Relaxed crystal structures

Li4NpO5 (I4/m), relaxed in HSE06:
{"group": "I4/m", "cell": {"a": 6.633, "c": 4.429}, "sites": [["Li", "8h", 0.1901, 0.4166, 0], ["Np", "2a", 0, 0, 0], ["O", "2b", 0, 0, 0.5], ["O", "8h", 0.0838, 0.7153, 0]]}

Ti2VO5 (Cmcm), relaxed in HSE06:
{"group": "Cmcm", "cell": {"a": 3.768, "b": 9.849, "c": 9.956}, "sites": [["V", "4c", 0, 0.1864, 0.25], ["Ti", "8f", 0, 0.1374, 0.5635], ["O", "4c", 0, 0.7602, 0.25], ["O", "8f", 0, 0.0439, 0.1147], ["O", "8f", 0, 0.3039, 0.0737]]}
